Relaxed crystal structures

Ti4CoBi2 (I4/mcm), relaxed in r2SCAN+rVV10:
{"group": "I4/mcm", "cell": {"a": 10.508, "c": 4.842}, "sites": [["Ti", "16k", 0.0812, 0.1933, 0], ["Co", "4a", 0, 0, 0.25], ["Bi", "8h", 0.1403, 0.6403, 0]]}

Ca5Tl2Bi6 (Pbam), relaxed in r2SCAN+rVV10:
{"group": "Pbam", "cell": {"a": 7.508, "b": 23.472, "c": 4.67}, "sites": [["Ca", "2a", 0, 0, 0], ["Ca", "4g", 0.0227, 0.4115, 0], ["Ca", "4g", 0.2327, 0.2399, 0], ["Tl", "4h", 0.1724, 0.1193, 0.5], ["Bi", "4g", 0.0644, 0.862, 0], ["Bi", "4h", -0.0113, 0.6892, 0.5], ["Bi", "4h", 0.2032, 0.4936, 0.5]]}
